Relaxed surfaces of In2SbP (I-42d)

Miller indices refer to the conventional cell with roughly a = 6.3 Å, c = 12.5 Å. A slab's termination, or an adsorbate's site, needn't be the most stable one. Unless it was free, the lattice is the bulk crystal's, which may come from another functional.

A (110) slab (12 In, 6 P and 6 Sb atoms), relaxed in r2SCAN+rVV10:
24
Lattice="7.5656 0 0 -2.4723 7.1503 0 0 0 25.6078" pbc="T T F"
Sb 2.651 3.468 6.933
P -2.432 7.147 7.141
In 2.926 6.123 7.747
In 0.211 2.413 7.878
In -1.363 6.199 9.266
In 3.756 2.897 9.492
P 6.239 3.638 9.495
Sb 3.683 0.083 9.622
In 0.007 2.862 11.586
P 2.466 3.636 11.618
Sb 7.497 0.038 11.667
In 2.406 6.189 11.956
In 3.643 2.614 13.652
Sb 6.261 3.613 13.941
P 3.702 0.061 13.99
In -1.23 6.437 14.022
Sb 2.447 3.658 15.986
P 7.475 0.063 16.113
In 2.52 6.472 16.116
In -0.127 2.624 16.342
In -1.025 5.988 17.73
In 4.162 2.548 17.861
P -1.196 3.572 18.467
Sb 1.415 7.043 18.675

A (102) slab (20 In, 10 P and 10 Sb atoms), relaxed in r2SCAN+rVV10:
40
Lattice="6.2076 0 0 0 17.4935 0 0 0 23.3797" pbc="T T F"
Sb 0.029 13.044 6.894
Sb 0.123 17.479 6.915
P 0.142 4.442 7.23
P 0.037 8.753 7.197
In 5.045 2.35 7.699
In 5.149 6.568 7.809
In 4.822 15.302 7.79
In 4.924 10.779 7.897
In 1.564 13.079 9.294
In 1.391 8.885 9.373
Sb 2.957 2.165 9.516
Sb 2.962 6.569 9.522
P 2.955 10.917 9.498
P 2.953 15.257 9.497
In 1.391 17.314 9.463
In 1.222 4.377 9.561
In 4.531 15.396 11.54
Sb 6.118 13.068 11.597
P 6.102 17.451 11.595
In 4.749 2.155 11.69
In 4.305 10.901 11.69
P 6.102 4.352 11.784
In 4.531 6.407 11.84
Sb 6.118 8.734 11.782
In 1.222 17.426 13.818
Sb 2.957 2.144 13.864
In 1.391 4.489 13.916
P 2.953 6.546 13.883
P 2.955 10.885 13.881
Sb 2.962 15.233 13.858
In 1.391 12.918 14.007
In 1.564 8.724 14.086
In 4.924 11.024 15.483
In 4.822 6.501 15.59
In 5.149 15.235 15.571
In 5.045 1.959 15.681
P 0.142 17.361 16.149
P 0.037 13.049 16.183
Sb 0.123 4.323 16.465
Sb 0.029 8.758 16.486

A (101) slab (24 In, 12 P and 12 Sb atoms), relaxed in r2SCAN+rVV10 with the first 22 atoms held:
48
Lattice="6.2076 0 0 0 13.7993 0 0 0 30.9721" pbc="T T F"
In 1.552 6.275 11.835
In 4.656 13.174 11.835
Sb 3.104 4.107 12.714
Sb 0 11.007 12.714
In 1.344 2.033 13.407
In 4.448 8.933 13.407
Sb 0 6.859 14.1
Sb 3.104 13.759 14.1
In 4.656 4.691 14.979
In 1.552 11.591 14.979
P 0 2.711 15.486
P 3.104 9.611 15.486
In 4.864 0.637 16.179
In 1.76 7.537 16.179
P 3.104 5.463 16.872
P 0 12.362 16.872
In 1.552 3.482 17.379
In 4.656 10.382 17.379
Sb 3.104 1.315 18.258
Sb 0 8.214 18.258
In 4.448 6.14 18.951
In 1.344 13.04 18.951
Sb 5.662 0.654 7.288
In 0.744 3.985 7.493
Sb 0.161 9.607 8.198
Sb 3.609 2.458 8.264
In 4.916 12.01 8.448
In 1.561 0.723 9.362
In 5.051 7.688 9.764
P 0.095 5.474 9.859
P 2.968 12.418 9.998
In 1.666 10.271 10.546
In 4.857 3.428 10.626
P 3.1 8.258 11.301
P 0.031 1.375 11.352
Sb 3.102 10.904 19.574
Sb 0.003 4.079 19.688
In 1.585 8.725 20.544
In 4.604 1.949 20.557
P 6.075 13.718 20.977
P 3.262 6.824 21.175
In 2.18 4.529 21.404
In 4.825 11.59 21.691
In 1.904 0.356 22.438
P 0.568 10.047 22.549
P 3.21 2.542 22.632
In 4.444 8.581 23.432
Sb 2.43 11.574 23.585

A (211) slab (16 In, 8 P and 8 Sb atoms), relaxed in r2SCAN+rVV10 with the first 13 atoms held:
32
Lattice="7.5656 0 0 -0.0743 11.5888 0 0 0 24.9253" pbc="T T F"
In 1.169 0.051 10.398
Sb 2.472 6.618 10.555
In 7.425 7.611 10.803
P 1.236 2.477 11.232
In 6.359 3.249 11.389
P 7.491 9.926 11.909
In 5.049 10.587 12.339
Sb 6.255 5.786 12.587
In 3.642 6.669 13.107
Sb 5.019 1.646 13.264
In 2.406 2.64 13.511
P 3.708 9.095 13.941
In 1.266 9.867 14.098
Sb 1.117 3.369 7.082
Sb 0.435 0.613 7.59
In 6.625 4.938 8.184
P 6.608 7.472 8.315
In 5.502 1.035 8.614
In 4.35 8.055 9.131
P 4.91 3.394 9.23
In 2.407 3.958 9.539
Sb 3.758 10.716 9.795
P 2.402 5.013 14.602
Sb 1.225 0.81 15.241
In 7.49 5.757 15.152
In 6.293 1.808 15.892
In 5.299 9.652 15.909
Sb 0.182 8.348 16.244
In 3.954 4.126 16.419
P 6.406 4.189 16.841
In 3.245 1.44 17.026
P 5.238 0.027 17.472
